Relaxed structures: Li2VSe2

The Li and V atoms of Li2VSe2 were arranged in different patterns on the sites that they share. All patterns used one cell of 10 atoms with 6 of these sites, and the atoms and the lattice relaxed.

Li2VSe2 (P-4m2), P-4m2 order with 67% unlike pairs, spin-polarized, relaxed in PBEsol (VASP):
{"group": "P-4m2", "cell": {"a": 4.162, "c": 5.922}, "sites": [["Li", "1a", 0, 0, 0], ["Li", "1d", 0, 0, 0.5], ["Se", "2g", 0, 0.5, 0.7353], ["V", "1c", 0.5, 0.5, 0.5]]}

Li2VSe2 (P-4m2), P-4m2 order with 33% unlike pairs, spin-polarized, relaxed in PBEsol (VASP):
{"group": "P-4m2", "cell": {"a": 4.083, "c": 5.881}, "sites": [["Li", "1c", 0.5, 0.5, 0.5], ["Li", "1d", 0, 0, 0.5], ["Se", "2g", 0, 0.5, 0.7576], ["V", "1a", 0, 0, 0]]}
